Relaxed surfaces of In2Pt2O7 (Fd-3m)

Miller indices refer to the conventional cell with roughly a = 10.0 Å. A slab's termination, or an adsorbate's site, needn't be the most stable one. Unless it was free, the lattice is the bulk crystal's, which may come from another functional.

A (111) slab (8 In, 28 O and 8 Pt atoms), relaxed in r2SCAN with the first 19 atoms held:
44
Lattice="7.0663 0 0 -3.5331 6.1196 0 0 0 24.4368" pbc="T T F"
O 3.762 0.132 10.429
O 6.837 0.132 10.429
O 5.3 2.795 10.429
Pt 0 2.04 10.963
Pt 3.533 2.04 10.963
In -1.767 5.1 10.963
Pt 1.767 5.1 10.963
O 1.767 1.285 11.497
O 0.229 3.947 11.497
O 3.304 3.947 11.497
O -0.229 1.907 12.94
O 3.762 1.907 12.94
O 1.767 5.364 12.94
O -1.767 5.1 13.127
In 1.767 1.02 13.848
Pt 5.3 1.02 13.848
In 0 4.08 13.848
In 3.533 4.08 13.848
O 1.767 3.06 14.569
O 1.767 1.236 7.195
O 0.187 3.972 7.195
O 3.346 3.972 7.195
O 5.3 1.02 7.439
In 3.538 0.003 8.042
In 7.061 0.003 8.042
Pt 1.767 3.06 8.036
In 5.3 3.054 8.042
O -1.767 5.1 8.815
O 0.244 2.181 9.011
O 3.289 2.181 9.011
O 1.767 4.818 9.011
O 3.751 0.126 14.751
O 6.848 0.126 14.751
O 5.3 2.808 14.751
O 1.767 0.784 16.23
O -0.204 4.198 16.23
O 3.737 4.198 16.23
In 1.767 3.06 16.709
Pt 3.567 0.02 16.751
Pt 7.032 0.02 16.751
Pt 5.3 3.021 16.751
O -0.251 1.895 17.358
O 3.784 1.895 17.358
O 1.767 5.389 17.358

A (110) slab (12 In, 42 O and 12 Pt atoms), relaxed in r2SCAN:
66
Lattice="7.0663 0 0 0 9.9932 0 0 0 25.398" pbc="T T F"
O 3.655 3.825 7.323
O 6.944 3.825 7.323
Pt 5.3 2.614 7.535
O 3.788 1.307 7.635
O 6.812 1.307 7.635
In 1.767 2.629 7.638
In 0.04 5.101 9.137
In 3.493 5.101 9.137
O 1.767 6.538 9.052
O 5.3 9.174 9.088
Pt 3.575 0.082 9.152
Pt 7.024 0.082 9.152
O 1.767 0.978 9.178
O 5.3 6.171 9.174
O 5.3 3.442 9.258
O 1.767 3.804 9.384
O 0.208 8.704 10.628
O 3.325 8.704 10.628
O 3.743 1.184 10.74
O 6.857 1.184 10.74
In 5.3 7.456 10.83
Pt 1.767 7.436 10.863
Pt 5.3 2.425 10.957
In 1.767 2.51 11.015
O 3.787 3.668 11.216
O 6.812 3.668 11.216
O 0.233 6.216 11.163
O 3.3 6.216 11.163
O 1.767 1.165 12.699
O 5.3 1.469 12.699
O 1.767 4.046 12.699
Pt 3.55 4.961 12.699
Pt 7.049 4.961 12.699
O 5.3 5.887 12.699
O 1.767 8.352 12.699
O 5.3 8.648 12.699
In 0.038 9.803 12.699
In 3.495 9.803 12.699
O 3.787 3.668 14.182
O 6.812 3.668 14.182
O 0.233 6.216 14.235
O 3.3 6.216 14.235
Pt 5.3 2.425 14.441
In 1.767 2.51 14.383
Pt 1.767 7.436 14.535
In 5.3 7.456 14.568
O 3.743 1.184 14.658
O 6.857 1.184 14.658
O 0.208 8.704 14.77
O 3.325 8.704 14.77
O 1.767 3.804 16.014
O 5.3 3.442 16.14
Pt 3.575 0.082 16.246
Pt 7.024 0.082 16.246
O 1.767 0.978 16.22
O 5.3 6.171 16.224
In 0.04 5.101 16.261
In 3.493 5.101 16.261
O 1.767 6.538 16.346
O 5.3 9.174 16.31
O 3.788 1.307 17.763
O 6.812 1.307 17.763
In 1.767 2.629 17.76
Pt 5.3 2.614 17.863
O 3.655 3.825 18.075
O 6.944 3.825 18.075

A (331) slab (20 In, 70 O and 20 Pt atoms), relaxed in r2SCAN with the first 42 atoms held:
110
Lattice="7.0663 0 0 3.5331 15.4006 0 0 0 25.5275" pbc="T T F"
O 5.3 5.764 10.758
Pt 3.533 4.863 10.97
Pt 7.066 4.863 10.97
Pt 5.3 12.564 10.97
In 8.833 12.564 10.97
O 1.767 3.963 11.182
O 3.762 11.4 11.48
O 6.837 11.4 11.48
O 1.767 1.216 11.83
O 5.3 1.531 11.755
In 0 0 12.116
In 3.533 0 12.116
Pt 1.767 7.7 12.116
In 5.3 7.7 12.116
O 3.304 8.969 12.053
O 7.296 8.969 12.053
O 3.304 6.432 12.18
O 7.296 6.432 12.18
O 8.833 14.185 12.403
O 5.3 13.869 12.477
O 3.762 4 12.753
O 6.837 4 12.753
O 8.833 11.437 13.05
In 1.767 2.837 13.262
Pt 5.3 2.837 13.262
Pt 3.533 10.537 13.262
Pt 7.066 10.537 13.262
O 5.3 9.637 13.475
O 3.762 1.674 13.772
O 6.837 1.674 13.772
O 1.767 7.205 14.048
O 5.3 6.89 14.122
O 3.762 14.643 14.345
O 6.837 14.643 14.345
In 3.533 5.674 14.409
In 7.066 5.674 14.409
Pt 5.3 13.374 14.409
In 8.833 13.374 14.409
O 3.762 12.106 14.472
O 6.837 12.106 14.472
O 1.767 4.458 14.695
O 5.3 4.142 14.77
O 1.767 5.517 7.147
O 5.3 5.223 7.266
O 3.785 13.096 7.406
O 6.815 13.096 7.406
O 3.678 10.62 7.625
O 6.921 10.62 7.625
Pt 5.3 11.808 7.613
In 3.556 4.078 7.713
In 7.043 4.078 7.713
In 8.833 11.746 7.691
O 5.3 2.544 7.848
O 1.767 2.926 7.831
O 3.337 7.931 8.1
O 7.263 7.931 8.1
O 1.767 0.006 8.444
Pt 1.767 6.832 8.596
In 5.3 6.87 8.599
Pt 3.573 14.533 8.689
Pt 7.026 14.533 8.689
O 8.833 13.651 8.895
O 3.309 5.709 9.213
O 7.29 5.709 9.213
O 5.3 11.238 9.473
In 3.494 9.576 9.606
In 7.105 9.576 9.606
In 1.767 1.994 9.743
O 8.833 10.887 9.651
Pt 5.3 2.023 9.785
O 3.759 3.262 9.811
O 6.841 3.262 9.811
O 3.745 0.743 9.87
O 6.854 0.743 9.87
O 5.3 8.502 10.073
O 8.833 8.143 10.155
O 3.745 13.741 10.467
O 6.855 13.741 10.467
O 3.29 9.652 15.034
O 7.31 9.652 15.034
O 1.767 1.678 15.407
Pt 3.535 0.776 15.609
Pt 7.065 0.776 15.609
Pt 8.833 8.533 15.615
In 5.3 8.565 15.6
O 8.833 15.279 15.786
O 3.328 7.377 16.102
O 7.272 7.377 16.102
O 8.833 12.444 16.265
O 5.3 12.767 16.279
Pt 5.3 3.549 16.646
O 3.722 4.8 16.581
O 6.877 4.8 16.581
In 1.767 3.543 16.656
O 3.791 2.34 16.834
O 6.808 2.34 16.834
In 3.502 11.243 16.753
In 7.098 11.243 16.753
O 5.3 10.141 16.956
O 8.833 9.828 17.157
O 3.788 15.226 17.357
O 6.812 15.226 17.357
O 5.3 7.173 17.721
Pt 5.3 13.997 17.723
In 8.833 13.981 17.697
Pt 3.545 6.301 17.804
Pt 7.054 6.301 17.804
O 1.767 5.41 18.074
O 3.656 12.864 18.251
O 6.943 12.864 18.251

A (211) slab (20 In, 70 O and 20 Pt atoms), relaxed in r2SCAN with the first 40 atoms held:
110
Lattice="7.0663 0 0 0 17.3088 0 0 0 24.5393" pbc="T T F"
O 0.229 2.351 10.362
O 3.304 2.351 10.362
O 0.229 6.678 10.362
O 3.304 6.678 10.362
O 5.3 8.12 10.985
O 5.3 12.448 10.985
Pt 1.767 5.77 11.25
In 5.3 5.77 11.25
O 1.767 12.26 11.25
In 1.767 14.424 11.25
Pt 5.3 14.424 11.25
O 1.767 16.588 11.25
O 5.3 3.419 11.515
O 5.3 16.4 11.515
O 0.229 4.861 12.137
O 3.304 4.861 12.137
O 0.229 9.188 12.137
O 3.304 9.188 12.137
Pt 0 2.885 12.27
Pt 3.533 2.885 12.27
In 0 11.539 12.27
In 3.533 11.539 12.27
O 3.762 0.908 12.402
O 6.837 0.908 12.402
O 3.762 13.89 12.402
O 6.837 13.89 12.402
O 1.767 2.351 13.025
O 1.767 6.678 13.025
In 1.767 0 13.29
Pt 5.3 0 13.29
O 5.3 6.491 13.29
Pt 1.767 8.654 13.29
In 5.3 8.654 13.29
O 5.3 10.818 13.29
O 1.767 10.631 13.554
O 1.767 14.958 13.554
O 3.762 3.419 14.177
O 6.837 3.419 14.177
O 3.762 16.4 14.177
O 6.837 16.4 14.177
O 1.767 6.182 7.128
O 5.3 10.601 7.365
O 5.3 14.557 7.407
In 5.3 16.776 7.511
Pt 5.3 8.842 7.736
O 0.155 16.274 7.995
O 3.378 16.274 7.995
O 0.111 3.371 8.071
O 3.423 3.371 8.071
In 0.202 5.529 8.231
In 3.331 5.529 8.231
O 3.752 8.074 8.287
O 6.847 8.074 8.287
O 3.664 12.369 8.317
O 6.936 12.369 8.317
Pt 3.561 14.313 8.289
Pt 7.039 14.313 8.289
O 1.767 0.899 8.929
O 5.3 5.272 9.032
O 5.3 0.794 9.144
O 1.767 13.886 9.056
Pt 1.767 2.835 9.208
In 5.3 2.973 9.167
Pt 5.3 11.525 9.162
In 1.767 11.493 9.264
O 1.767 9.262 9.513
O 1.767 4.798 9.559
In 0.105 0.107 10.088
In 3.428 0.107 10.088
O 3.777 10.627 10.101
O 6.822 10.627 10.101
O 3.766 14.992 10.108
O 6.833 14.992 10.108
Pt 0.021 8.646 10.229
Pt 3.512 8.646 10.229
In 0.056 5.683 14.295
In 3.477 5.683 14.295
O 0.237 8.107 14.423
O 3.296 8.107 14.423
Pt 0.009 14.446 14.356
Pt 3.524 14.446 14.356
O 0.248 12.471 14.481
O 3.285 12.471 14.481
O 5.3 0.974 14.999
O 5.3 13.808 15.043
O 1.767 4.973 15.258
In 5.3 11.444 15.306
O 1.767 0.609 15.395
In 1.767 2.884 15.396
Pt 5.3 2.904 15.381
Pt 1.767 11.614 15.417
O 5.3 9.156 15.531
O 5.3 4.911 15.605
In 3.647 0.171 16.219
In 6.952 0.171 16.219
O 0.166 10.678 16.243
O 3.368 10.678 16.243
Pt 0.082 8.739 16.318
Pt 3.451 8.739 16.318
O 0.198 15.098 16.274
O 3.335 15.098 16.274
O 3.666 2.327 16.5
O 6.933 2.327 16.5
O 3.615 6.744 16.501
O 6.985 6.744 16.501
O 1.767 12.719 16.892
In 5.3 14.894 16.936
Pt 5.3 6.306 17.091
O 1.767 8.506 17.205
O 5.3 16.893 17.437
